Relaxed crystal structures

Ca5Co2Sc2O12 (C2), relaxed in r2SCAN+U:
{"group": "C2", "cell": {"a": 8.918, "b": 9.093, "c": 6.33, "beta": 94.89}, "sites": [["Ca", "2a", 0, 0, 0], ["Ca", "4c", 0.1827, 0.5441, 0.6266], ["Ca", "4c", 0.1896, 0.6835, 0.1394], ["Co", "4c", 0.25, 0.8627, 0.7543], ["Sc", "2a", 0, 0.362, 0], ["Sc", "2b", 0, 0.874, 0.5], ["O", "4c", 0.0646, 0.7667, 0.7968], ["O", "4c", 0.0712, 0.4726, 0.2812], ["O", "4c", 0.1334, 0.0262, 0.6765], ["O", "4c", 0.1393, 0.197, 0.1443], ["O", "4c", 0.2144, 0.8008, 0.4672], ["O", "4c", 0.2251, 0.428, 0.9559]]}

CaCo2O4 (Pmmn), relaxed in r2SCAN+U:
{"group": "Pmmn", "origin": 2, "cell": {"a": 5.649, "b": 10.808, "c": 4.9}, "sites": [["Ca", "2a", 0.25, 0.25, 0.537], ["Ca", "2b", 0.25, 0.75, 0.8591], ["Co", "4c", 0, 0, 0], ["Co", "4e", 0.25, 0.9953, 0.4976], ["O", "8g", 0.0023, 0.0959, 0.3345], ["O", "4e", 0.25, 0.0885, 0.8292], ["O", "4e", 0.25, 0.9065, 0.1651]]}

CoO2 (P-3m1), relaxed in r2SCAN+U:
{"group": "P-3m1", "cell": {"a": 2.809, "c": 4.598}, "sites": [["Co", "1a", 0, 0, 0], ["O", "2d", "1/3", "2/3", 0.2023]]}

CaCo6O12 (P-1), relaxed in r2SCAN+U:
{"group": "P-1", "cell": {"a": 5.616, "b": 7.42, "c": 6.896, "alpha": 111.56, "beta": 66.05, "gamma": 78.92}, "sites": [["Ca", "1b", 0, 0, 0.5], ["Co", "2i", 0.2542, -0.003, -0.0072], ["Co", "2i", 0.9103, 0.3372, 0.0113], ["Co", "2i", 0.409, 0.3369, 0.0121], ["O", "2i", 0.0871, 0.2969, 0.1769], ["O", "2i", 0.5834, 0.3017, 0.1801], ["O", "2i", 0.758, 0.6325, 0.1679], ["O", "2i", 0.2538, 0.637, 0.1753], ["O", "2i", 0.9287, 0.9579, 0.1744], ["O", "2i", 0.4197, 0.9567, 0.1738]]}

CaCo6O12 (C2/m), relaxed in r2SCAN+U:
{"group": "C2/m", "cell": {"a": 11.005, "b": 8.417, "c": 4.846, "beta": 98.84}, "sites": [["Ca", "2a", 0, 0, 0], ["Co", "4i", 0.2539, 0, 0.7555], ["Co", "8j", 0.2445, 0.3329, 0.7438], ["O", "4i", 0.1638, 0, 0.3851], ["O", "8j", 0.162, 0.3299, 0.3825], ["O", "4i", 0.339, 0, 0.1231], ["O", "8j", 0.3387, 0.3353, 0.1052]]}

CaCo6O12 (C2/c), relaxed in r2SCAN+U:
{"group": "C2/c", "cell": {"a": 11.027, "b": 16.775, "c": 4.879, "beta": 105.92}, "sites": [["Ca", "4e", 0, 0.8784, 0.25], ["Co", "8f", 0.2598, 0.0415, 0.7484], ["Co", "8f", 0.2608, 0.1243, 0.2532], ["Co", "8f", 0.2576, 0.2084, 0.7525], ["O", "8f", 0.1652, 0.0434, 0.0263], ["O", "8f", 0.1658, 0.1265, 0.5287], ["O", "8f", 0.1611, 0.2058, 0.0207], ["O", "8f", 0.3457, 0.0437, 0.4654], ["O", "8f", 0.3453, 0.1268, 0.9711], ["O", "8f", 0.3417, 0.211, 0.4706]]}

CaCo5O10 (C2/c), relaxed in r2SCAN+U:
{"group": "C2/c", "cell": {"a": 11.048, "b": 14.041, "c": 4.849, "beta": 97.68}, "sites": [["Ca", "4e", 0, 0.1556, 0.25], ["Co", "8f", 0.2518, 0.0496, 0.5038], ["Co", "8f", 0.251, 0.1498, 0.0014], ["Co", "4d", 0.25, 0.25, 0.5], ["O", "8f", 0.1597, 0.051, 0.145], ["O", "8f", 0.159, 0.1499, 0.6352], ["O", "8f", 0.1609, 0.25, 0.1451], ["O", "8f", 0.3348, 0.0486, 0.8598], ["O", "8f", 0.3352, 0.1498, 0.366]]}

Ca2Co11O22 (P-1), relaxed in r2SCAN+U:
{"group": "P-1", "cell": {"a": 4.849, "b": 10.144, "c": 8.923, "alpha": 109.92, "beta": 94.88, "gamma": 80.85}, "sites": [["Ca", "2i", 0.1843, 0.1403, 0.3598], ["Co", "1a", 0, 0, 0], ["Co", "2i", 0.4559, 0.0933, 0.9114], ["Co", "2i", 0.9136, 0.1855, 0.8217], ["Co", "2i", 0.3679, 0.2763, 0.7325], ["Co", "2i", 0.8216, 0.366, 0.6389], ["Co", "2i", 0.276, 0.4592, 0.5509], ["O", "2i", 0.316, 0.0812, 0.0981], ["O", "2i", 0.7842, 0.1699, 0.0036], ["O", "2i", 0.2328, 0.2627, 0.9132], ["O", "2i", 0.6886, 0.3509, 0.8231], ["O", "2i", 0.1481, 0.4433, 0.7323], ["O", "2i", 0.5973, 0.5354, 0.639], ["O", "2i", 0.04, 0.6269, 0.5512], ["O", "2i", 0.5061, 0.7161, 0.4599], ["O", "2i", 0.9497, 0.8083, 0.3705], ["O", "2i", 0.4049, 0.8997, 0.2781], ["O", "2i", 0.8695, 0.9911, 0.19]]}

Ca2Co11O22 (P1), relaxed in r2SCAN+U:
{"group": "P1", "cell": {"a": 4.87, "b": 7.966, "c": 11.158, "alpha": 72.06, "beta": 85.51, "gamma": 78.52}, "sites": [["Ca", "1a", 0, 0, 0], ["Ca", "1a", 0.3576, 0.2804, 0.2774], ["Co", "1a", 0.0387, 0.4227, 0.9033], ["Co", "1a", 0.1317, 0.2391, 0.7204], ["Co", "1a", 0.2202, 0.0371, 0.553], ["Co", "1a", 0.3116, 0.8559, 0.3683], ["Co", "1a", 0.4009, 0.686, 0.182], ["Co", "1a", 0.4932, 0.5076, 0.9962], ["Co", "1a", 0.5823, 0.3322, 0.8113], ["Co", "1a", 0.6762, 0.1379, 0.6371], ["Co", "1a", 0.7689, 0.9454, 0.4614], ["Co", "1a", 0.8534, 0.7718, 0.276], ["Co", "1a", 0.9446, 0.5944, 0.0899], ["O", "1a", 0.0023, 0.7508, 0.4313], ["O", "1a", 0.0761, 0.0652, 0.3934], ["O", "1a", 0.0919, 0.5673, 0.2461], ["O", "1a", 0.1619, 0.8907, 0.2087], ["O", "1a", 0.1853, 0.39, 0.064], ["O", "1a", 0.2461, 0.71, 0.0236], ["O", "1a", 0.2745, 0.2143, 0.8803], ["O", "1a", 0.3462, 0.5274, 0.8405], ["O", "1a", 0.3608, 0.0307, 0.7047], ["O", "1a", 0.4399, 0.3451, 0.6602], ["O", "1a", 0.4592, 0.8381, 0.5229], ["O", "1a", 0.5272, 0.1523, 0.4815], ["O", "1a", 0.5419, 0.663, 0.3386], ["O", "1a", 0.6141, 0.9793, 0.3031], ["O", "1a", 0.639, 0.4792, 0.1561], ["O", "1a", 0.7129, 0.8005, 0.114], ["O", "1a", 0.7361, 0.3011, 0.9694], ["O", "1a", 0.8051, 0.6173, 0.9343], ["O", "1a", 0.8245, 0.125, 0.7932], ["O", "1a", 0.8921, 0.4399, 0.7498], ["O", "1a", 0.9122, 0.9312, 0.6133], ["O", "1a", 0.9908, 0.2458, 0.5696]]}

CaCo5O10 (Cc), relaxed in r2SCAN+U:
{"group": "Cc", "cell": {"a": 11.084, "b": 13.976, "c": 4.865, "beta": 97.77}, "sites": [["Ca", "4a", 0.003, 0.1529, 0.751], ["Co", "4a", 0.2506, 0.0499, 0.6634], ["Co", "4a", 0.2534, 0.1491, 0.1676], ["Co", "4a", 0.2538, 0.2507, 0.6707], ["Co", "4a", 0.2434, 0.3506, 0.1693], ["Co", "4a", 0.2488, 0.4501, 0.6709], ["O", "4a", 0.1592, 0.0529, 0.9717], ["O", "4a", 0.1618, 0.1538, 0.4734], ["O", "4a", 0.1609, 0.2483, 0.9679], ["O", "4a", 0.1638, 0.3497, 0.486], ["O", "4a", 0.1639, 0.4533, 0.974], ["O", "4a", 0.3339, 0.0515, 0.3524], ["O", "4a", 0.3361, 0.1507, 0.8609], ["O", "4a", 0.3389, 0.2516, 0.3616], ["O", "4a", 0.3396, 0.3508, 0.8702], ["O", "4a", 0.3382, 0.4486, 0.3627]]}

CaCo5O10 (C2/c), relaxed in r2SCAN+U:
{"group": "C2/c", "cell": {"a": 11.982, "b": 14.002, "c": 4.847, "beta": 113.41}, "sites": [["Ca", "4e", 0, 0.1561, 0.25], ["Co", "8f", 0.2516, 0.05, -0.0012], ["Co", "8f", 0.2565, 0.1496, 0.5036], ["Co", "4c", 0.25, 0.25, 0], ["O", "8f", 0.1619, 0.0512, 0.2463], ["O", "8f", 0.1619, 0.1502, 0.7409], ["O", "8f", 0.1611, 0.2479, 0.2425], ["O", "8f", 0.3364, 0.0471, 0.753], ["O", "8f", 0.3371, 0.1503, 0.2411]]}

CaCo5O10 (P-1), relaxed in r2SCAN+U:
{"group": "P-1", "cell": {"a": 4.846, "b": 7.411, "c": 6.379, "alpha": 109.55, "beta": 74.84, "gamma": 71.2}, "sites": [["Ca", "1b", 0, 0, 0.5], ["Co", "1a", 0, 0, 0], ["Co", "2i", 0.3982, 0.2028, 0.0062], ["Co", "2i", 0.7985, 0.4042, 0.0092], ["O", "2i", 0.2317, 0.0694, 0.1789], ["O", "2i", 0.6466, 0.2688, 0.1746], ["O", "2i", 0.0395, 0.4736, 0.1742], ["O", "2i", 0.4292, 0.6731, 0.1763], ["O", "2i", 0.8416, 0.8688, 0.1768]]}

CaCo5O10 (P1), relaxed in r2SCAN+U:
{"group": "P1", "cell": {"a": 5.627, "b": 6.36, "c": 9.418, "alpha": 87.05, "beta": 89.6, "gamma": 76.87}, "sites": [["Ca", "1a", 0, 0, 0], ["Ca", "1a", 0.3032, 0.977, 0.3754], ["Co", "1a", 0.1495, 0.4958, 0.9277], ["Co", "1a", 0.1511, 0.4821, 0.4424], ["Co", "1a", 0.3245, 0.7986, 0.6718], ["Co", "1a", 0.401, 0.4829, 0.1846], ["Co", "1a", 0.4751, 0.1806, 0.7084], ["Co", "1a", 0.6458, 0.5058, 0.9271], ["Co", "1a", 0.6557, 0.4708, 0.4434], ["Co", "1a", 0.8233, 0.7975, 0.6644], ["Co", "1a", 0.9006, 0.4902, 0.1849], ["Co", "1a", 0.9742, 0.1814, 0.7006], ["O", "1a", 0.0383, 0.9589, 0.5776], ["O", "1a", 0.1052, 0.662, 0.7611], ["O", "1a", 0.115, 0.6452, 0.2697], ["O", "1a", 0.1864, 0.328, 0.1005], ["O", "1a", 0.1941, 0.319, 0.6114], ["O", "1a", 0.2581, 0.0229, 0.7964], ["O", "1a", 0.3504, 0.6571, 0.0135], ["O", "1a", 0.3656, 0.642, 0.5073], ["O", "1a", 0.4347, 0.354, 0.8571], ["O", "1a", 0.4379, 0.3186, 0.3632], ["O", "1a", 0.5297, 0.9607, 0.5807], ["O", "1a", 0.6067, 0.6384, 0.2725], ["O", "1a", 0.6072, 0.6672, 0.762], ["O", "1a", 0.694, 0.3157, 0.6129], ["O", "1a", 0.6948, 0.3342, 0.098], ["O", "1a", 0.7697, 0.0187, 0.793], ["O", "1a", 0.863, 0.6337, 0.5068], ["O", "1a", 0.8636, 0.6565, 0.0092], ["O", "1a", 0.9363, 0.3354, 0.8616], ["O", "1a", 0.9499, 0.3194, 0.3591]]}

CaCo5O10 (P-1), relaxed in r2SCAN+U:
{"group": "P-1", "cell": {"a": 6.943, "b": 12.932, "c": 14.145, "alpha": 77.35, "beta": 78.17, "gamma": 80.83}, "sites": [["Ca", "2i", 0.001, 0.5003, 0.134], ["Ca", "2i", 0.0027, 0.9969, 0.1337], ["Ca", "2i", 0.0156, 0.0042, 0.3788], ["Ca", "2i", 0.0291, 0.5118, 0.6118], ["Co", "2i", 0.1764, 0.2498, 0.5315], ["Co", "2i", 0.177, 0.2523, 0.7314], ["Co", "2i", 0.1776, 0.2486, 0.3323], ["Co", "2i", 0.178, 0.7494, 0.3319], ["Co", "2i", 0.1782, 0.752, 0.5324], ["Co", "2i", 0.1789, 0.2492, 0.1314], ["Co", "2i", 0.1791, 0.2507, 0.9322], ["Co", "2i", 0.1788, 0.7503, 0.9328], ["Co", "2i", 0.1786, 0.752, 0.7321], ["Co", "2i", 0.1797, 0.7479, 0.133], ["Co", "2i", 0.4653, 0.4068, 0.3737], ["Co", "2i", 0.4649, 0.4079, 0.9713], ["Co", "2i", 0.465, 0.9077, 0.9717], ["Co", "2i", 0.466, 0.4062, 0.1727], ["Co", "2i", 0.4664, 0.9063, 0.1708], ["Co", "2i", 0.4657, 0.9091, 0.7723], ["Co", "2i", 0.4673, 0.409, 0.7701], ["Co", "2i", 0.4675, 0.9087, 0.5726], ["Co", "2i", 0.4687, 0.4075, 0.5713], ["Co", "2i", 0.4702, 0.9057, 0.3718], ["O", "2i", 0.0731, 0.1703, 0.2587], ["O", "2i", 0.0735, 0.6706, 0.2597], ["O", "2i", 0.0734, 0.6721, 0.46], ["O", "2i", 0.0739, 0.1691, 0.4588], ["O", "2i", 0.074, 0.1736, 0.0573], ["O", "2i", 0.0757, 0.1732, 0.657], ["O", "2i", 0.0759, 0.1764, 0.8559], ["O", "2i", 0.0757, 0.674, 0.6582], ["O", "2i", 0.0769, 0.673, 0.0573], ["O", "2i", 0.0777, 0.6753, 0.8567], ["O", "2i", 0.2391, 0.3382, 0.0086], ["O", "2i", 0.2387, 0.8371, 0.208], ["O", "2i", 0.2402, 0.3396, 0.8084], ["O", "2i", 0.2403, 0.8365, 0.0093], ["O", "2i", 0.2408, 0.3353, 0.4086], ["O", "2i", 0.2406, 0.839, 0.8094], ["O", "2i", 0.2424, 0.3372, 0.6076], ["O", "2i", 0.2425, 0.8383, 0.6093], ["O", "2i", 0.2442, 0.3362, 0.2078], ["O", "2i", 0.2473, 0.8366, 0.4073], ["O", "2i", 0.3423, 0.4928, 0.4688], ["O", "2i", 0.3448, 0.4905, 0.2683], ["O", "2i", 0.3448, 0.991, 0.4665], ["O", "2i", 0.3463, 0.4938, 0.665], ["O", "2i", 0.3464, 0.9908, 0.2682], ["O", "2i", 0.3461, 0.9938, 0.8667], ["O", "2i", 0.3474, 0.9928, 0.0666], ["O", "2i", 0.3466, 0.9952, 0.6665], ["O", "2i", 0.3477, 0.4917, 0.0681], ["O", "2i", 0.3502, 0.4953, 0.8646], ["O", "2i", 0.4113, 0.6661, 0.3255], ["O", "2i", 0.4123, 0.1652, 0.3252], ["O", "2i", 0.4124, 0.1695, 0.5242], ["O", "2i", 0.4129, 0.166, 0.1251], ["O", "2i", 0.4128, 0.1715, 0.7249], ["O", "2i", 0.4129, 0.6673, 0.126], ["O", "2i", 0.4125, 0.6674, 0.5254], ["O", "2i", 0.4137, 0.1686, 0.9253], ["O", "2i", 0.4144, 0.6711, 0.7239], ["O", "2i", 0.4147, 0.6699, 0.9249]]}
